Relaxed structures: Fm-3m NaCl(100) on Cmc21 Bi2GeO5(110)

6 cells of NaCl(100) on 2 of Bi2GeO5(110), with [001] along [001]; the film is strained by −0.3% and −3.5% in the plane and +1.0% along its normal. The learned potential PET-MAD placed the film on the substrate, for up to three pairs of terminations. DFT then relaxed up to 6 Å on each side of the interface, with the rest of the substrate held and the rest of the film rigid, and the same atoms of each slab alone.

The interface (32 Bi, 42 Cl, 16 Ge, 42 Na and 80 O atoms), relaxed in r2SCAN+rVV10:
212
Lattice="5.356 0 0 0 16.603 0 0 0 53.76" pbc="T T F"
Bi 4.975 4.072 7.033
Bi 4.975 12.374 7.033
O 3.476 5.552 7.408
O 3.476 13.853 7.408
O 3.787 2.497 7.617
O 3.787 10.798 7.617
O 0.701 3.326 8.645
O 0.701 11.627 8.645
Ge 2.99 6.582 8.721
O 3.189 8.277 8.715
Ge 2.99 14.884 8.721
O 3.189 16.578 8.715
Bi 5.094 1.25 8.838
Bi 5.094 9.552 8.838
O 1.252 6.256 9.026
O 1.252 14.557 9.026
Bi 2.475 3.513 10.11
O 3.907 5.916 10.119
Bi 2.475 11.814 10.11
O 3.907 14.217 10.119
Ge 0.277 6.038 10.518
Ge 0.277 14.339 10.518
O 4.147 1.88 10.636
O 4.147 10.181 10.636
O 1.452 1.786 10.833
O 1.452 10.088 10.833
O 0.794 4.546 11.211
O 0.794 12.848 11.211
O 0.457 7.396 11.568
O 0.457 15.698 11.568
Bi 2.665 0.076 11.701
Bi 2.665 8.377 11.701
Bi 5.35 2.529 12.379
O 3.13 3.69 12.413
Bi 5.35 10.83 12.379
O 3.13 11.991 12.413
O 4.139 0.833 13.272
O 4.139 9.135 13.272
O 1.461 0.799 13.37
O 3.13 6.559 13.418
O 1.461 9.1 13.37
O 3.13 14.861 13.418
Ge 2.844 4.867 13.651
Ge 2.844 13.168 13.651
Bi 0.017 7.514 14.059
Bi 0.017 15.815 14.059
O 1.132 4.69 14.156
O 1.132 12.992 14.156
O 3.81 4.366 15.084
O 3.81 12.667 15.084
Bi 2.695 1.542 15.181
Bi 2.695 9.843 15.181
Ge 0.166 4.189 15.589
Ge 0.166 12.49 15.589
O 0.452 2.497 15.822
O 0.452 10.798 15.822
O 4.139 8.257 15.87
O 4.139 16.558 15.87
O 1.461 8.222 15.968
O 1.461 16.524 15.968
O 0.452 5.366 16.826
O 0.452 13.668 16.826
Bi 2.695 6.513 16.92
Bi 2.695 14.814 16.92
Bi 0.017 0.732 17.495
Bi 0.017 9.034 17.495
O 3.13 1.878 17.589
O 3.13 10.18 17.589
O 4.139 7.324 18.448
O 4.139 15.625 18.448
O 1.461 7.289 18.546
O 1.461 15.591 18.546
O 3.13 4.748 18.593
O 3.13 13.049 18.593
Ge 2.844 3.056 18.826
Ge 2.844 11.357 18.826
Bi 0.017 5.703 19.235
Bi 0.017 14.004 19.235
O 1.132 2.879 19.332
O 1.132 11.181 19.332
O 3.81 2.554 20.26
O 3.81 10.856 20.26
Bi 2.695 8.032 20.357
Bi 2.695 16.334 20.357
Ge 0.166 2.378 20.765
Ge 0.166 10.679 20.765
O 0.452 0.685 20.998
O 4.139 6.446 21.045
O 0.452 8.987 20.998
O 4.139 14.747 21.045
O 1.461 6.411 21.144
O 1.461 14.713 21.144
O 0.498 3.564 21.974
Bi 2.72 4.79 22.027
O 0.499 11.883 21.977
Bi 2.648 13.046 22.077
O 3.226 0.262 22.628
Bi 5.325 15.535 22.665
Bi 0.033 7.188 22.77
O 3.067 8.119 22.974
O 3.486 10.99 23.18
O 1.546 5.508 23.699
O 4.168 5.486 23.674
O 4.08 13.837 23.651
O 1.431 13.783 23.81
Ge 2.942 9.547 23.948
Ge 2.795 1.005 24.108
Bi 5.136 12.09 24.335
O 1.068 0.748 24.417
O 3.043 2.711 24.429
O 1.248 9.749 24.45
Bi 0.188 3.896 24.623
O 3.763 0.156 25.346
Bi 2.785 6.187 25.402
O 3.929 9.373 25.447
O 0.456 7.23 25.508
Ge 0.287 8.912 25.733
O 3.375 12.211 25.747
Bi 2.441 14.228 25.656
Ge 0.089 0.494 25.928
O 1.623 4.555 26.202
O 4.205 4.608 26.259
O 5.333 2.08 26.627
O 0.672 15.643 26.599
Bi 3.017 2.961 26.69
O 1.016 12.852 26.691
O 0.807 9.708 27.186
Bi 2.275 11.341 27.348
Na 0.451 14.405 28.492
Cl 3.182 14.211 29.149
Na 0.585 8.871 29.44
Na 0.501 3.283 29.639
Cl 3.193 3.335 29.7
Cl 0.585 6.088 29.722
Cl 0.52 0.511 29.766
Cl 3.276 8.931 29.778
Na 3.194 0.327 29.852
Na 3.265 6.16 29.871
Cl 0.68 11.687 29.914
Na 3.417 11.691 30.236
Na 0.549 0.509 32.554
Cl 3.227 0.532 32.601
Cl 0.551 3.305 32.556
Na 3.228 3.302 32.622
Na 0.574 6.098 32.553
Cl 3.251 6.064 32.626
Na 3.257 8.831 32.609
Cl 0.58 8.862 32.594
Cl 0.559 14.37 32.64
Na 0.614 11.627 32.693
Na 3.236 14.398 32.671
Cl 3.285 11.632 32.785
Cl 0.57 0.544 35.444
Na 3.248 0.544 35.444
Na 0.57 3.311 35.444
Cl 3.248 3.311 35.444
Cl 0.57 6.078 35.444
Na 3.248 6.078 35.444
Na 0.57 8.845 35.444
Cl 3.248 8.845 35.444
Cl 0.57 11.612 35.444
Na 3.248 11.612 35.444
Na 0.57 14.379 35.444
Cl 3.248 14.379 35.444
Na 0.57 0.544 38.247
Cl 3.248 0.544 38.247
Cl 0.57 3.311 38.247
Na 3.248 3.311 38.247
Na 0.57 6.078 38.247
Cl 3.248 6.078 38.247
Cl 0.57 8.845 38.247
Na 3.248 8.845 38.247
Na 0.57 11.612 38.247
Cl 3.248 11.612 38.247
Cl 0.57 14.379 38.247
Na 3.248 14.379 38.247
Cl 0.57 0.544 41.051
Na 3.248 0.544 41.051
Na 0.57 3.311 41.051
Cl 3.248 3.311 41.051
Cl 0.57 6.078 41.051
Na 3.248 6.078 41.051
Na 0.57 8.845 41.051
Cl 3.248 8.845 41.051
Cl 0.57 11.612 41.051
Na 3.248 11.612 41.051
Na 0.57 14.379 41.051
Cl 3.248 14.379 41.051
Cl 3.255 0.545 43.839
Cl 0.577 3.312 43.839
Cl 3.255 6.079 43.839
Cl 0.577 8.846 43.839
Cl 3.255 11.613 43.839
Cl 0.577 14.38 43.839
Na 0.581 0.551 43.872
Na 3.259 3.318 43.872
Na 0.581 6.085 43.872
Na 3.259 8.852 43.872
Na 0.581 11.619 43.872
Na 3.259 14.386 43.872
Na 3.253 0.546 46.598
Na 0.575 3.314 46.598
Na 3.253 6.081 46.598
Na 0.575 8.848 46.598
Na 3.253 11.615 46.598
Na 0.575 14.382 46.598
Cl 0.575 0.544 46.71
Cl 3.253 3.312 46.71
Cl 0.575 6.079 46.71
Cl 3.253 8.846 46.71
Cl 0.575 11.613 46.71
Cl 3.253 14.38 46.71

The strained slab of Fm-3m NaCl(100) alone (42 Cl and 42 Na atoms), relaxed in r2SCAN+rVV10:
84
Lattice="5.356 0 0 0 16.603 0 0 0 30.24" pbc="T T F"
Cl 0.563 0.548 6.66
Cl 3.241 3.317 6.67
Cl 0.565 6.082 6.658
Cl 3.242 8.852 6.664
Cl 0.564 11.617 6.661
Cl 3.241 14.385 6.666
Na 3.24 0.554 6.78
Na 0.561 3.316 6.778
Na 3.244 6.087 6.777
Na 0.562 8.851 6.776
Na 3.241 11.621 6.775
Na 0.561 14.387 6.774
Na 0.559 0.547 9.483
Cl 3.238 0.543 9.527
Cl 0.563 3.313 9.526
Na 3.241 3.314 9.491
Na 0.566 6.076 9.483
Cl 3.242 6.084 9.527
Cl 0.562 8.845 9.526
Na 3.24 8.846 9.482
Na 0.565 11.611 9.483
Cl 3.241 11.614 9.526
Cl 0.564 14.381 9.528
Na 3.241 14.384 9.494
Cl 0.56 0.543 12.316
Na 3.238 0.543 12.316
Na 0.56 3.31 12.316
Cl 3.238 3.31 12.316
Cl 0.56 6.077 12.316
Na 3.238 6.077 12.316
Na 0.56 8.844 12.316
Cl 3.238 8.844 12.316
Cl 0.56 11.611 12.316
Na 3.238 11.611 12.316
Na 0.56 14.379 12.316
Cl 3.238 14.379 12.316
Na 0.56 0.543 15.119
Cl 3.238 0.543 15.119
Cl 0.56 3.31 15.119
Na 3.238 3.31 15.119
Na 0.56 6.077 15.119
Cl 3.238 6.077 15.119
Cl 0.56 8.844 15.119
Na 3.238 8.844 15.119
Na 0.56 11.611 15.119
Cl 3.238 11.611 15.119
Cl 0.56 14.379 15.119
Na 3.238 14.379 15.119
Cl 0.56 0.543 17.923
Na 3.238 0.543 17.923
Na 0.56 3.31 17.923
Cl 3.238 3.31 17.923
Cl 0.56 6.077 17.923
Na 3.238 6.077 17.923
Na 0.56 8.844 17.923
Cl 3.238 8.844 17.923
Cl 0.56 11.611 17.923
Na 3.238 11.611 17.923
Na 0.56 14.379 17.923
Cl 3.238 14.379 17.923
Na 0.571 0.55 20.744
Cl 3.244 0.544 20.711
Cl 0.566 3.311 20.711
Na 3.248 3.317 20.744
Na 0.571 6.084 20.744
Cl 3.244 6.078 20.711
Cl 0.566 8.845 20.711
Na 3.248 8.851 20.744
Na 0.571 11.618 20.744
Cl 3.244 11.612 20.711
Cl 0.566 14.38 20.711
Na 3.248 14.386 20.744
Na 3.243 0.546 23.47
Na 0.565 3.313 23.47
Na 3.243 6.08 23.47
Na 0.565 8.847 23.47
Na 3.243 11.614 23.47
Na 0.565 14.381 23.47
Cl 0.565 0.544 23.582
Cl 3.243 3.311 23.582
Cl 0.565 6.078 23.582
Cl 3.243 8.845 23.582
Cl 0.565 11.612 23.582
Cl 3.243 14.379 23.582
